Relaxed crystal structures

Ti6RuTe2 (P-62m), relaxed in r2SCAN:
{"group": "P-62m", "cell": {"a": 7.343, "c": 3.436}, "sites": [["Ti", "3f", 0.4008, 0, 0], ["Ti", "3g", 0.7518, 0, 0.5], ["Ru", "1a", 0, 0, 0], ["Te", "2d", "1/3", "2/3", 0.5]]}

Zr3Ti3BBi2 (P-62m), relaxed in r2SCAN:
{"group": "P-62m", "cell": {"a": 7.292, "c": 3.797}, "sites": [["Zr", "3f", 0.3689, 0, 0], ["Ti", "3g", 0.7871, 0, 0.5], ["B", "1a", 0, 0, 0], ["Bi", "2d", "1/3", "2/3", 0.5]]}

Hf3Ti3BBi2 (P-62m), relaxed in r2SCAN:
{"group": "P-62m", "cell": {"a": 7.241, "c": 3.772}, "sites": [["Hf", "3f", 0.3653, 0, 0], ["Ti", "3g", 0.7853, 0, 0.5], ["B", "1a", 0, 0, 0], ["Bi", "2d", "1/3", "2/3", 0.5]]}

Zr3Ti3Pb2B (P-62m), relaxed in r2SCAN:
{"group": "P-62m", "cell": {"a": 7.338, "c": 3.741}, "sites": [["Zr", "3f", 0.3651, 0, 0], ["Ti", "3g", 0.7877, 0, 0.5], ["B", "1a", 0, 0, 0], ["Pb", "2d", "1/3", "2/3", 0.5]]}

Hf3Ti3BBi2 (P-62m), relaxed in r2SCAN:
{"group": "P-62m", "cell": {"a": 7.513, "c": 3.549}, "sites": [["Ti", "3f", 0.3706, 0, 0], ["Hf", "3g", 0.7717, 0, 0.5], ["B", "1a", 0, 0, 0], ["Bi", "2d", "1/3", "2/3", 0.5]]}

Zr3Ti3BSb2 (P-62m), relaxed in r2SCAN:
{"group": "P-62m", "cell": {"a": 7.182, "c": 3.754}, "sites": [["Zr", "3f", 0.3792, 0, 0], ["Ti", "3g", 0.782, 0, 0.5], ["B", "1a", 0, 0, 0], ["Sb", "2d", "1/3", "2/3", 0.5]]}

Hf3Ti3BTe2 (P-62m), relaxed in r2SCAN:
{"group": "P-62m", "cell": {"a": 7.13, "c": 3.682}, "sites": [["Hf", "3f", 0.3818, 0, 0], ["Ti", "3g", 0.7782, 0, 0.5], ["B", "1a", 0, 0, 0], ["Te", "2d", "1/3", "2/3", 0.5]]}

Hf3Ti3OsBi2 (P-62m), relaxed in r2SCAN:
{"group": "P-62m", "cell": {"a": 7.599, "c": 3.677}, "sites": [["Hf", "3f", 0.3815, 0, 0], ["Ti", "3g", 0.763, 0, 0.5], ["Os", "1a", 0, 0, 0], ["Bi", "2d", "1/3", "2/3", 0.5]]}

Hf3Ti3In2B (P-62m), relaxed in PBEsol:
{"group": "P-62m", "cell": {"a": 7.383, "c": 3.459}, "sites": [["Hf", "3f", 0.3691, 0, 0], ["Ti", "3g", 0.7819, 0, 0.5], ["B", "1a", 0, 0, 0], ["In", "2d", "1/3", "2/3", 0.5]]}

Ti3Nb3Pb2B (P-62m), relaxed in PBEsol:
{"group": "P-62m", "cell": {"a": 7.403, "c": 3.336}, "sites": [["Ti", "3f", 0.337, 0, 0], ["Nb", "3g", 0.7704, 0, 0.5], ["B", "1a", 0, 0, 0], ["Pb", "2d", "1/3", "2/3", 0.5]]}

Sc3Ti3BTe2 (P-62m), relaxed in r2SCAN:
{"group": "P-62m", "cell": {"a": 7.183, "c": 3.779}, "sites": [["Sc", "3f", 0.3705, 0, 0], ["Ti", "3g", 0.7862, 0, 0.5], ["B", "1a", 0, 0, 0], ["Te", "2d", "1/3", "2/3", 0.5]]}
